Relaxed structures from a DFT study of the etch step *TiF3 + HF(g) → *TiF3-F + H (on 1 O) (HF splitting its H-F bond; once the site has reacted with 3 HF) on bare anatase TiO2(101)

They can include metastable forms and reference structures, such as a clean host or a free molecule. Learned potentials proposed many of the starting structures, and made any amorphous part.

A slab (F3H3O96Ti48), relaxed in r2SCAN+rVV10 with the first 36 atoms held:
150
Lattice="11.3252 0 0 0 10.2475 0 0 0 30" pbc="T T F"
O 3.773 1.525 6
O 7.548 1.525 6
O 11.323 1.525 6
O 1.885 6.649 6
O 5.661 6.649 6
O 9.436 6.649 6
O 1.886 3.627 6.66
O 5.661 3.627 6.66
O 9.436 3.627 6.66
O 3.773 8.751 6.66
O 7.548 8.751 6.66
O 11.323 8.751 6.66
Ti 3.774 3.12 6.878
Ti 7.549 3.12 6.878
Ti 11.324 3.12 6.878
Ti 1.886 8.243 6.878
Ti 5.661 8.243 6.878
Ti 9.436 8.243 6.878
Ti 3.773 0.345 7.408
Ti 7.548 0.345 7.408
Ti 11.323 0.345 7.408
O 3.773 5.083 7.402
O 7.548 5.083 7.402
O 11.323 5.083 7.402
Ti 1.885 5.469 7.408
Ti 5.66 5.469 7.408
Ti 9.435 5.469 7.408
O 1.886 10.207 7.402
O 5.661 10.207 7.402
O 9.436 10.207 7.402
O 3.773 2.171 8.378
O 7.549 2.171 8.378
O 11.324 2.171 8.378
O 1.886 7.295 8.378
O 5.661 7.295 8.378
O 9.436 7.295 8.378
O 7.548 10.166 9.445
O 11.324 10.168 9.45
O 1.886 5.036 9.463
O 5.662 5.036 9.46
O 9.438 5.037 9.456
O 3.773 10.168 9.455
Ti 3.775 1.676 10.311
Ti 7.551 1.672 10.32
Ti 11.323 1.67 10.322
Ti 1.883 6.775 10.302
Ti 5.659 6.785 10.317
Ti 9.437 6.792 10.323
O 1.888 2.073 10.378
O 5.662 2.07 10.373
O 9.436 2.072 10.375
O -0.001 7.189 10.371
O 3.772 7.193 10.369
O 7.545 7.188 10.367
O 1.886 8.691 10.936
O 5.659 8.688 10.935
O 9.436 8.688 10.933
O -0.001 3.564 10.958
O 3.776 3.564 10.952
O 7.549 3.562 10.956
Ti 1.887 3.933 11.046
Ti 5.662 3.945 11.014
Ti 9.438 3.955 11.003
Ti 0.003 9.072 10.988
Ti 3.767 9.064 10.992
Ti 7.545 9.068 10.978
O 0.004 0.611 11.844
O 3.772 0.621 11.847
O 7.547 0.604 11.838
O 1.89 5.748 11.844
O 9.425 5.737 11.848
O 5.653 5.733 11.851
O 7.546 8.648 12.942
O 5.658 3.528 12.984
O 9.445 3.541 12.975
O 1.9 3.551 12.997
O 3.777 8.67 12.961
O 11.319 8.659 12.951
Ti 3.772 0.237 13.771
Ti 7.558 0.19 13.794
Ti 11.319 0.192 13.808
Ti 1.874 5.309 13.764
Ti 5.661 5.309 13.805
Ti 9.435 5.319 13.824
O 11.316 5.713 13.837
O 1.885 0.599 13.883
O 5.665 0.58 13.877
O 9.44 0.579 13.858
O 3.768 5.708 13.879
O 7.543 5.69 13.865
O 7.562 2.075 14.391
O 11.313 2.072 14.448
O 1.883 7.219 14.421
O 5.657 7.199 14.423
O 9.429 7.194 14.435
O 3.787 2.074 14.497
Ti 5.68 2.455 14.538
Ti 9.437 2.476 14.498
Ti 0.001 7.6 14.479
Ti 3.764 7.586 14.476
Ti 7.542 7.598 14.468
Ti 1.871 2.431 14.637
O 7.569 9.337 15.329
O 11.3 9.344 15.339
O 3.755 9.389 15.334
O 5.66 4.238 15.366
O 9.442 4.236 15.38
O 1.819 4.325 15.373
O 9.39 1.983 16.442
O 7.526 7.082 16.43
O 11.315 7.075 16.425
O 3.782 7.169 16.441
O 5.85 2.008 16.476
O 1.839 2.123 16.478
Ti 1.858 3.761 17.202
O 3.737 4.334 17.221
Ti 3.598 9.174 17.243
Ti 5.594 3.819 17.343
O 1.829 9.164 17.32
O 5.708 9.387 17.317
Ti 9.41 3.808 17.415
Ti 0.006 8.895 17.378
Ti 7.571 8.883 17.371
O 9.422 9.335 17.358
O 0.016 4.146 17.504
O 7.501 4.154 17.487
Ti 9.386 1.034 17.946
Ti 0.011 6.144 17.938
Ti 7.514 6.132 17.936
Ti 3.728 6.153 17.865
O 3.803 0.614 18.001
Ti 5.769 0.911 17.958
O 9.416 5.638 18.122
O 7.59 0.499 18.249
O 1.893 5.71 18.201
O 5.613 5.658 18.161
O 11.221 0.457 18.274
H 0.678 1.02 18.363
O 5.187 2.683 18.75
O 9.44 2.631 18.822
O 7.539 7.73 18.799
O 11.277 7.728 18.807
O 3.77 7.884 18.837
O 2.247 2.81 19.036
Ti 3.707 1.655 19.739
H 3.375 8.186 19.664
H 1.919 3.337 19.776
F 5.347 0.583 19.947
F 2.698 0.341 20.403
F 3.828 2.665 21.191

A slab (F4H4O96Ti48), relaxed in r2SCAN+rVV10 with the first 36 atoms held:
152
Lattice="11.3252 0 0 0 10.2475 0 0 0 30" pbc="T T F"
O 3.773 1.525 6
O 7.548 1.525 6
O 11.323 1.525 6
O 1.885 6.649 6
O 5.661 6.649 6
O 9.436 6.649 6
O 1.886 3.627 6.66
O 5.661 3.627 6.66
O 9.436 3.627 6.66
O 3.773 8.751 6.66
O 7.548 8.751 6.66
O 11.323 8.751 6.66
Ti 3.774 3.12 6.878
Ti 7.549 3.12 6.878
Ti 11.324 3.12 6.878
Ti 1.886 8.243 6.878
Ti 5.661 8.243 6.878
Ti 9.436 8.243 6.878
Ti 3.773 0.345 7.408
Ti 7.548 0.345 7.408
Ti 11.323 0.345 7.408
O 3.773 5.083 7.402
O 7.548 5.083 7.402
O 11.323 5.083 7.402
Ti 1.885 5.469 7.408
Ti 5.66 5.469 7.408
Ti 9.435 5.469 7.408
O 1.886 10.207 7.402
O 5.661 10.207 7.402
O 9.436 10.207 7.402
O 3.773 2.171 8.378
O 7.549 2.171 8.378
O 11.324 2.171 8.378
O 1.886 7.295 8.378
O 5.661 7.295 8.378
O 9.436 7.295 8.378
O 1.887 5.039 9.46
O 5.661 5.04 9.456
O 9.44 5.041 9.452
O 3.774 10.165 9.457
O 7.548 10.161 9.453
O 11.323 10.165 9.451
Ti 0 1.669 10.322
Ti 3.775 1.674 10.312
Ti 7.55 1.661 10.321
Ti 1.883 6.78 10.301
Ti 5.66 6.789 10.315
Ti 9.436 6.799 10.316
O 1.888 2.072 10.377
O 5.663 2.067 10.374
O 9.436 2.069 10.373
O 3.772 7.197 10.369
O 7.546 7.192 10.367
O 11.323 7.193 10.37
O -0.001 3.564 10.95
O 3.777 3.564 10.946
O 7.55 3.562 10.941
O 1.885 8.692 10.944
O 5.66 8.688 10.946
O 9.435 8.687 10.944
Ti 1.888 3.935 11.04
Ti 5.665 3.943 11.008
Ti 9.435 3.947 10.992
Ti 0.002 9.075 10.996
Ti 3.768 9.066 10.999
Ti 7.544 9.068 11.001
O 0.004 0.613 11.843
O 3.771 0.622 11.848
O 7.546 0.601 11.846
O 5.657 5.737 11.848
O 9.419 5.74 11.844
O 1.888 5.751 11.839
O 5.668 3.532 12.97
O 9.439 3.542 12.957
O 1.901 3.56 12.99
O 7.545 8.641 12.974
O 3.781 8.673 12.972
O 11.316 8.664 12.961
Ti 3.771 0.239 13.777
Ti 7.556 0.176 13.81
Ti 11.322 0.194 13.815
Ti 1.874 5.322 13.759
Ti 5.659 5.322 13.795
Ti 9.433 5.343 13.789
O 11.314 5.733 13.827
O 1.885 0.6 13.884
O 5.667 0.578 13.879
O 9.438 0.579 13.855
O 3.765 5.727 13.866
O 7.543 5.696 13.882
O 7.565 2.079 14.394
O 11.317 2.08 14.428
O 1.882 7.229 14.427
O 3.785 2.08 14.481
Ti 5.68 2.459 14.522
Ti 9.437 2.469 14.471
O 5.657 7.199 14.451
O 9.426 7.193 14.464
Ti 0.001 7.609 14.495
Ti 3.762 7.594 14.491
Ti 7.538 7.597 14.531
Ti 1.872 2.44 14.626
O 5.623 4.24 15.339
O 9.47 4.238 15.345
O 3.749 9.403 15.346
O 1.816 4.335 15.362
O 7.571 9.347 15.356
O 11.292 9.364 15.351
O 9.428 1.997 16.437
O 0.013 7.111 16.435
O 5.844 2.019 16.456
O 1.839 2.133 16.469
O 7.513 7.097 16.502
O 3.766 7.188 16.454
Ti 1.857 3.768 17.194
O 3.734 4.357 17.203
Ti 5.594 3.85 17.312
Ti 9.401 3.88 17.304
O 7.5 4.21 17.337
O 1.813 9.213 17.348
Ti 3.583 9.197 17.26
O 5.707 9.396 17.342
Ti 7.567 8.883 17.412
Ti 11.311 8.934 17.402
O 9.413 9.382 17.389
O 0.018 4.159 17.49
Ti 5.767 0.938 17.944
Ti 0.026 6.167 17.938
Ti 3.726 6.165 17.875
O 3.804 0.64 18.008
Ti 9.36 1.104 17.969
Ti 7.51 6.13 18.048
O 9.439 5.667 18.054
O 1.895 5.717 18.218
O 5.604 5.665 18.173
O 7.581 0.536 18.261
O 11.186 0.508 18.325
H 0.651 1.062 18.412
O 5.213 2.713 18.73
O 9.282 2.746 18.814
O 11.265 7.749 18.814
O 3.759 7.901 18.845
O 7.548 7.755 18.859
O 2.257 2.838 19.026
Ti 3.725 1.689 19.742
H 8.249 3.957 19.723
H 3.382 8.198 19.682
H 1.966 3.398 19.759
F 5.351 0.622 19.954
F 7.76 4.74 19.969
F 2.708 0.395 20.426
F 3.842 2.734 21.169

A slab (F4H4O96Ti48), relaxed in r2SCAN+rVV10 with the first 36 atoms held:
152
Lattice="11.3252 0 0 0 10.2475 0 0 0 30" pbc="T T F"
O 3.773 1.525 6
O 7.548 1.525 6
O 11.323 1.525 6
O 1.885 6.649 6
O 5.661 6.649 6
O 9.436 6.649 6
O 1.886 3.627 6.66
O 5.661 3.627 6.66
O 9.436 3.627 6.66
O 3.773 8.751 6.66
O 7.548 8.751 6.66
O 11.323 8.751 6.66
Ti 3.774 3.12 6.878
Ti 7.549 3.12 6.878
Ti 11.324 3.12 6.878
Ti 1.886 8.243 6.878
Ti 5.661 8.243 6.878
Ti 9.436 8.243 6.878
Ti 3.773 0.345 7.408
Ti 7.548 0.345 7.408
Ti 11.323 0.345 7.408
O 3.773 5.083 7.402
O 7.548 5.083 7.402
O 11.323 5.083 7.402
Ti 1.885 5.469 7.408
Ti 5.66 5.469 7.408
Ti 9.435 5.469 7.408
O 1.886 10.207 7.402
O 5.661 10.207 7.402
O 9.436 10.207 7.402
O 3.773 2.171 8.378
O 7.549 2.171 8.378
O 11.324 2.171 8.378
O 1.886 7.295 8.378
O 5.661 7.295 8.378
O 9.436 7.295 8.378
O 7.547 10.165 9.445
O 1.887 5.037 9.461
O 5.662 5.037 9.458
O 9.439 5.038 9.454
O 3.773 10.167 9.457
O 11.323 10.167 9.45
Ti 3.776 1.673 10.314
Ti 7.553 1.671 10.32
Ti 11.324 1.669 10.322
Ti 1.884 6.777 10.3
Ti 5.658 6.789 10.318
Ti 9.437 6.792 10.323
O 1.888 2.071 10.376
O 5.663 2.069 10.374
O 9.437 2.071 10.374
O -0.001 7.19 10.371
O 3.771 7.194 10.371
O 7.544 7.189 10.366
O 3.777 3.563 10.949
O 1.886 8.691 10.94
O 5.658 8.688 10.937
O 9.435 8.688 10.933
O 0 3.564 10.954
O 7.55 3.562 10.953
Ti 1.888 3.931 11.042
Ti 5.663 3.945 11.008
Ti 9.438 3.954 11
Ti 0.002 9.072 10.99
Ti 3.766 9.068 10.998
Ti 7.545 9.068 10.978
O 0.007 0.612 11.844
O 3.772 0.621 11.85
O 7.55 0.602 11.838
O 1.888 5.745 11.841
O 9.424 5.737 11.846
O 5.653 5.734 11.851
O 7.543 8.645 12.944
O 1.901 3.549 12.993
O 5.659 3.528 12.979
O 9.447 3.539 12.972
O 3.778 8.672 12.969
O 11.312 8.66 12.951
Ti 3.776 0.226 13.786
Ti 7.562 0.187 13.795
Ti 11.322 0.188 13.811
Ti 1.872 5.309 13.756
Ti 5.658 5.313 13.801
Ti 9.435 5.317 13.822
O 11.314 5.708 13.838
O 1.889 0.593 13.888
O 5.669 0.577 13.873
O 9.443 0.575 13.86
O 3.766 5.707 13.876
O 7.541 5.69 13.864
O 7.565 2.074 14.385
O 11.317 2.071 14.445
O 1.878 7.221 14.399
O 5.654 7.195 14.436
O 9.428 7.193 14.432
O 3.79 2.073 14.491
Ti 5.682 2.452 14.522
Ti 9.44 2.474 14.495
Ti 3.758 7.585 14.484
Ti 7.541 7.596 14.47
Ti 11.324 7.598 14.48
Ti 1.876 2.426 14.633
O 7.569 9.337 15.331
O 11.309 9.342 15.341
O 5.66 4.232 15.362
O 9.442 4.233 15.375
O 1.823 4.323 15.368
O 3.771 9.387 15.353
O 9.392 1.978 16.437
O 3.718 7.15 16.428
O 7.538 7.08 16.43
O 11.321 7.073 16.422
O 5.849 1.993 16.462
O 1.852 2.118 16.474
Ti 1.858 3.764 17.188
O 3.742 4.309 17.234
Ti 5.601 3.829 17.328
O 1.848 9.149 17.335
Ti 3.619 9.151 17.281
O 5.716 9.382 17.332
Ti 9.414 3.802 17.411
Ti 0.023 8.891 17.382
Ti 7.582 8.88 17.372
O 9.431 9.332 17.363
O 0.014 4.14 17.493
O 7.507 4.148 17.475
Ti 5.781 0.925 17.944
Ti 9.395 1.03 17.942
Ti 0.008 6.141 17.936
Ti 3.715 6.15 17.863
Ti 7.519 6.128 17.936
O 3.828 0.588 18.077
O 5.621 5.648 18.139
O 9.418 5.631 18.123
O 7.596 0.499 18.247
O 1.886 5.695 18.187
O 11.235 0.46 18.258
H 0.691 1.025 18.341
O 5.22 2.668 18.746
O 9.446 2.626 18.819
O 7.539 7.727 18.799
O 11.272 7.723 18.803
O 3.834 7.834 18.822
O 2.224 2.814 19.046
Ti 3.712 1.738 19.744
H 4.276 8.081 19.67
H 1.855 3.329 19.777
F 5.414 0.607 20.023
F 2.785 0.455 20.536
H 5.302 9.481 20.705
F 5.127 8.575 20.953
F 3.909 2.802 21.145

A slab (F4H4O96Ti48), relaxed in r2SCAN+rVV10 with the first 36 atoms held:
152
Lattice="11.3252 0 0 0 10.2475 0 0 0 30" pbc="T T F"
O 3.773 1.525 6
O 7.548 1.525 6
O 11.323 1.525 6
O 1.885 6.649 6
O 5.661 6.649 6
O 9.436 6.649 6
O 1.886 3.627 6.66
O 5.661 3.627 6.66
O 9.436 3.627 6.66
O 3.773 8.751 6.66
O 7.548 8.751 6.66
O 11.323 8.751 6.66
Ti 3.774 3.12 6.878
Ti 7.549 3.12 6.878
Ti 11.324 3.12 6.878
Ti 1.886 8.243 6.878
Ti 5.661 8.243 6.878
Ti 9.436 8.243 6.878
Ti 3.773 0.345 7.408
Ti 7.548 0.345 7.408
Ti 11.323 0.345 7.408
O 3.773 5.083 7.402
O 7.548 5.083 7.402
O 11.323 5.083 7.402
Ti 1.885 5.469 7.408
Ti 5.66 5.469 7.408
Ti 9.435 5.469 7.408
O 1.886 10.207 7.402
O 5.661 10.207 7.402
O 9.436 10.207 7.402
O 3.773 2.171 8.378
O 7.549 2.171 8.378
O 11.324 2.171 8.378
O 1.886 7.295 8.378
O 5.661 7.295 8.378
O 9.436 7.295 8.378
O 0 10.166 9.449
O 7.545 10.165 9.445
O 1.887 5.04 9.461
O 5.662 5.039 9.461
O 9.438 5.04 9.451
O 3.773 10.162 9.465
Ti -0.001 1.672 10.321
Ti 3.775 1.663 10.312
Ti 7.552 1.673 10.319
Ti 1.885 6.779 10.299
Ti 5.657 6.788 10.315
Ti 9.436 6.797 10.32
O 1.89 2.07 10.38
O 5.66 2.067 10.377
O 9.437 2.071 10.372
O -0.001 7.193 10.369
O 3.772 7.196 10.372
O 7.543 7.191 10.366
O 0 3.565 10.95
O 3.777 3.563 10.945
O 7.549 3.563 10.948
O 1.888 8.692 10.946
O 5.656 8.687 10.945
O 9.434 8.688 10.938
Ti 1.891 3.931 11.042
Ti 5.659 3.941 11.014
Ti 9.438 3.955 10.994
Ti 0.004 9.073 10.989
Ti 3.768 9.061 11.021
Ti 7.543 9.07 10.98
O 0.004 0.614 11.841
O 7.548 0.606 11.837
O 9.422 5.74 11.841
O 1.896 5.755 11.842
O 3.772 0.615 11.857
O 5.646 5.738 11.853
O 7.535 8.652 12.947
O 5.659 3.534 12.978
O 9.443 3.547 12.962
O 1.904 3.562 12.984
O 0.001 8.663 12.951
O 3.777 8.661 13.004
Ti 3.772 0.213 13.782
Ti 7.561 0.195 13.795
Ti 11.321 0.197 13.806
Ti 1.877 5.326 13.751
Ti 5.652 5.322 13.79
Ti 9.434 5.331 13.81
O 11.318 5.725 13.829
O 1.888 0.592 13.884
O 5.664 0.577 13.876
O 9.439 0.579 13.855
O 3.767 5.723 13.896
O 7.537 5.7 13.864
O 7.563 2.081 14.382
O 11.315 2.079 14.427
O 9.427 7.204 14.415
O 3.788 2.076 14.48
Ti 5.675 2.444 14.528
Ti 9.44 2.483 14.482
O 1.883 7.222 14.452
O 5.653 7.198 14.467
Ti 0.002 7.605 14.479
Ti 7.541 7.602 14.472
Ti 1.88 2.43 14.619
Ti 3.764 7.584 14.567
O 7.563 9.352 15.335
O 11.301 9.356 15.34
O 5.641 4.238 15.352
O 9.445 4.243 15.361
O 1.822 4.331 15.353
O 3.764 9.404 15.378
O 9.4 1.99 16.429
O 1.85 2.133 16.449
O 7.571 7.11 16.426
O 11.278 7.098 16.419
O 5.841 2.004 16.461
O 3.756 7.192 16.538
Ti 1.849 3.787 17.168
Ti 5.62 3.864 17.287
O 3.725 4.349 17.258
O 1.835 9.183 17.337
Ti 3.594 9.152 17.284
O 5.7 9.43 17.345
Ti 9.418 3.815 17.395
O 7.519 4.159 17.44
Ti 0.001 8.908 17.371
Ti 7.57 8.903 17.368
O 9.424 9.348 17.376
O 0.005 4.155 17.466
Ti 9.407 1.054 17.936
Ti 7.528 6.148 17.925
Ti 11.313 6.159 17.93
Ti 5.803 0.944 17.976
Ti 3.707 6.123 18
O 3.779 0.639 18.12
O 9.416 5.634 18.142
O 1.845 5.723 18.143
O 5.661 5.674 18.074
O 7.603 0.527 18.244
O 11.246 0.49 18.235
H 0.701 1.067 18.251
O 5.223 2.73 18.719
O 9.449 2.645 18.813
O 7.527 7.748 18.791
O 11.269 7.746 18.798
O 3.807 7.914 18.872
O 2.15 2.748 18.983
Ti 3.738 1.762 19.658
H 1.725 3.194 19.728
H 3.703 8.177 19.793
F 5.408 0.7 19.975
F 3.802 5.419 20.043
H 3.871 4.474 20.411
F 2.908 0.701 20.806
F 3.855 3.23 20.893

A slab (F4H4O96Ti48), relaxed in r2SCAN+rVV10 with the first 36 atoms held:
152
Lattice="11.3252 0 0 0 10.2475 0 0 0 30" pbc="T T F"
O 3.773 1.525 6
O 7.548 1.525 6
O 11.323 1.525 6
O 1.885 6.649 6
O 5.661 6.649 6
O 9.436 6.649 6
O 1.886 3.627 6.66
O 5.661 3.627 6.66
O 9.436 3.627 6.66
O 3.773 8.751 6.66
O 7.548 8.751 6.66
O 11.323 8.751 6.66
Ti 3.774 3.12 6.878
Ti 7.549 3.12 6.878
Ti 11.324 3.12 6.878
Ti 1.886 8.243 6.878
Ti 5.661 8.243 6.878
Ti 9.436 8.243 6.878
Ti 3.773 0.345 7.408
Ti 7.548 0.345 7.408
Ti 11.323 0.345 7.408
O 3.773 5.083 7.402
O 7.548 5.083 7.402
O 11.323 5.083 7.402
Ti 1.885 5.469 7.408
Ti 5.66 5.469 7.408
Ti 9.435 5.469 7.408
O 1.886 10.207 7.402
O 5.661 10.207 7.402
O 9.436 10.207 7.402
O 3.773 2.171 8.378
O 7.549 2.171 8.378
O 11.324 2.171 8.378
O 1.886 7.295 8.378
O 5.661 7.295 8.378
O 9.436 7.295 8.378
O 5.66 5.042 9.449
O 1.881 5.04 9.463
O 9.439 5.042 9.452
O 0 10.166 9.459
O 3.775 10.162 9.464
O 7.551 10.163 9.453
Ti 3.766 1.656 10.31
Ti 7.552 1.671 10.321
Ti 11.321 1.669 10.325
Ti 1.884 6.784 10.3
Ti 5.665 6.797 10.299
Ti 9.44 6.801 10.32
O 1.885 2.07 10.379
O 5.656 2.064 10.37
O 9.436 2.071 10.373
O 0.002 7.197 10.375
O 3.775 7.197 10.37
O 7.549 7.199 10.369
O 3.769 3.565 10.935
O 7.548 3.564 10.94
O 1.888 8.691 10.948
O 11.323 3.565 10.955
Ti 1.888 3.933 11.039
Ti 5.654 3.928 10.997
Ti 9.435 3.956 10.995
O 5.663 8.689 10.952
O 9.439 8.69 10.953
Ti 0.006 9.078 11.008
Ti 3.771 9.056 11.028
Ti 7.549 9.078 10.999
O 7.542 0.617 11.843
O 5.66 5.739 11.831
O 9.433 5.741 11.839
O 1.9 5.752 11.844
O 0 0.62 11.854
O 3.757 0.617 11.856
O 5.642 3.532 12.949
O 1.899 3.557 12.997
O 9.435 3.551 12.966
O 0.015 8.675 12.977
O 3.773 8.659 12.99
O 7.557 8.675 12.972
Ti 5.673 5.351 13.733
Ti 3.76 0.203 13.779
Ti 7.547 0.212 13.816
Ti 11.31 0.206 13.827
Ti 1.886 5.337 13.752
Ti 9.447 5.344 13.808
O 0.001 5.75 13.823
O 1.882 0.603 13.906
O 5.647 0.598 13.86
O 9.432 0.591 13.875
O 3.776 5.714 13.885
O 7.558 5.73 13.852
O 7.551 2.095 14.403
O 5.668 7.205 14.438
O 9.435 7.221 14.431
O 3.772 2.083 14.493
O 11.314 2.085 14.463
Ti 5.656 2.454 14.515
Ti 9.433 2.501 14.497
O 1.892 7.216 14.483
Ti 0.007 7.613 14.509
Ti 7.553 7.621 14.5
Ti 1.875 2.448 14.624
Ti 3.779 7.571 14.573
O 5.712 4.272 15.283
O 3.761 9.372 15.349
O 1.81 4.332 15.357
O 9.493 4.262 15.353
O 7.487 9.394 15.363
O 11.29 9.377 15.368
O 9.381 2.022 16.446
O 11.255 7.124 16.444
O 7.582 7.181 16.448
O 5.774 2.076 16.471
O 1.888 2.159 16.507
O 3.832 7.195 16.53
O 3.794 4.428 17.12
H 2.999 1.289 17.239
Ti 1.902 3.859 17.19
Ti 5.736 3.984 17.178
O 7.587 4.256 17.348
Ti 3.602 9.038 17.259
Ti 9.474 3.838 17.408
Ti 7.48 8.99 17.414
Ti 11.31 8.959 17.399
O 1.816 9.166 17.373
O 9.36 9.405 17.415
O 0.047 4.173 17.489
O 5.603 9.435 17.534
O 3.704 0.704 17.637
Ti 7.594 6.224 17.946
Ti 5.587 1.076 18.04
Ti 9.298 1.081 17.954
Ti 3.754 6.063 18.036
Ti 0.005 6.196 17.958
O 1.88 5.757 18.11
O 5.728 5.75 18.063
O 7.471 0.627 18.216
O 9.459 5.665 18.182
O 11.16 0.506 18.301
H 0.594 1.081 18.452
O 5.402 2.952 18.703
O 9.415 2.69 18.821
O 7.535 7.811 18.823
O 11.283 7.78 18.826
F 2.546 3.032 18.889
O 3.699 7.875 18.935
H 3.032 8.06 19.607
F 4.916 1.043 19.904
O 3.875 4.979 19.901
Ti 4.16 3.025 20.177
H 4.474 5.434 20.507
F 2.993 2.254 21.258
F 5.328 3.484 21.414

A slab (F4H4O96Ti48), relaxed in r2SCAN+rVV10 with the first 36 atoms held:
152
Lattice="11.3252 0 0 0 10.2475 0 0 0 30" pbc="T T F"
O 3.773 1.525 6
O 7.548 1.525 6
O 11.323 1.525 6
O 1.885 6.649 6
O 5.661 6.649 6
O 9.436 6.649 6
O 1.886 3.627 6.66
O 5.661 3.627 6.66
O 9.436 3.627 6.66
O 3.773 8.751 6.66
O 7.548 8.751 6.66
O 11.323 8.751 6.66
Ti 3.774 3.12 6.878
Ti 7.549 3.12 6.878
Ti 11.324 3.12 6.878
Ti 1.886 8.243 6.878
Ti 5.661 8.243 6.878
Ti 9.436 8.243 6.878
Ti 3.773 0.345 7.408
Ti 7.548 0.345 7.408
Ti 11.323 0.345 7.408
O 3.773 5.083 7.402
O 7.548 5.083 7.402
O 11.323 5.083 7.402
Ti 1.885 5.469 7.408
Ti 5.66 5.469 7.408
Ti 9.435 5.469 7.408
O 1.886 10.207 7.402
O 5.661 10.207 7.402
O 9.436 10.207 7.402
O 3.773 2.171 8.378
O 7.549 2.171 8.378
O 11.324 2.171 8.378
O 1.886 7.295 8.378
O 5.661 7.295 8.378
O 9.436 7.295 8.378
O 7.549 10.168 9.449
O 1.886 5.036 9.464
O 5.661 5.037 9.461
O 9.439 5.039 9.452
O 3.772 10.167 9.46
O 11.323 10.169 9.454
Ti 3.773 1.663 10.307
Ti 7.554 1.674 10.318
Ti 11.324 1.672 10.323
Ti 1.882 6.781 10.299
Ti 5.66 6.784 10.302
Ti 9.437 6.798 10.321
O 1.889 2.073 10.376
O 5.66 2.071 10.373
O 9.438 2.073 10.372
O -0.001 7.193 10.374
O 3.773 7.192 10.372
O 7.545 7.193 10.369
O 1.885 8.691 10.936
O 5.658 8.689 10.937
O 9.436 8.69 10.94
O 0 3.565 10.959
O 3.775 3.564 10.953
O 7.55 3.564 10.954
Ti 1.891 3.931 11.044
Ti 5.658 3.929 11.028
Ti 9.438 3.957 10.997
Ti 0.003 9.077 10.999
Ti 3.77 9.055 11.018
Ti 7.542 9.072 10.988
O 0.009 0.622 11.848
O 7.543 0.619 11.841
O 1.892 5.748 11.844
O 5.652 5.739 11.845
O 9.427 5.738 11.839
O 3.772 0.622 11.851
O 7.541 8.674 12.948
O 5.655 3.535 12.993
O 9.443 3.546 12.972
O 1.902 3.551 13.006
O 0.005 8.679 12.96
O 3.768 8.669 12.974
Ti 0 0.212 13.818
Ti 3.771 0.22 13.766
Ti 7.56 0.216 13.796
Ti 1.872 5.332 13.752
Ti 5.661 5.327 13.753
Ti 9.435 5.336 13.814
O 11.317 5.731 13.833
O 1.892 0.613 13.899
O 5.661 0.605 13.883
O 9.442 0.602 13.858
O 3.767 5.708 13.884
O 7.543 5.712 13.854
O 7.56 2.087 14.438
O 1.877 7.22 14.443
O 5.657 7.21 14.423
O 9.425 7.219 14.393
O 0.003 2.086 14.475
O 3.782 2.084 14.508
Ti 9.445 2.498 14.503
Ti 3.77 7.57 14.54
Ti 7.54 7.608 14.47
Ti 11.323 7.615 14.487
Ti 5.672 2.441 14.594
Ti 1.889 2.45 14.643
O 5.689 4.288 15.349
O 3.769 9.384 15.329
O 7.535 9.372 15.331
O 11.307 9.374 15.347
O 1.814 4.333 15.365
O 9.458 4.263 15.367
O 9.431 2.019 16.444
O 7.57 7.142 16.417
O 11.215 7.121 16.419
O 5.756 2.098 16.525
O 1.914 2.167 16.538
O 3.771 7.182 16.478
Ti 1.861 3.866 17.199
Ti 5.686 3.912 17.217
O 3.778 4.399 17.208
Ti 3.614 9.044 17.218
Ti 7.542 8.964 17.344
O 1.837 9.106 17.342
H 3.045 1.276 17.359
Ti 9.434 3.823 17.421
O 7.541 4.192 17.418
Ti 0.004 8.931 17.384
O 5.65 9.42 17.399
O 9.401 9.378 17.378
O 0.018 4.174 17.498
O 3.714 0.665 17.764
Ti 9.358 1.062 17.94
Ti 7.54 6.202 17.935
Ti 11.284 6.19 17.932
O 1.85 5.817 18.02
Ti 3.706 6.108 18.004
O 7.54 0.601 18.12
Ti 5.648 0.923 18.126
O 5.701 5.713 18.101
O 9.414 5.652 18.167
O 11.206 0.476 18.292
H 0.648 1.033 18.467
O 9.42 2.659 18.825
O 5.26 2.832 18.847
O 7.508 7.807 18.784
O 11.252 7.764 18.807
O 3.899 7.918 18.881
F 2.392 3.18 18.991
H 4.659 8.204 19.405
F 5.451 0.432 19.845
O 3.68 5.232 19.928
Ti 4.083 3.331 20.149
H 4.157 5.743 20.592
F 3.29 2.081 21.097
F 5.213 3.843 21.416
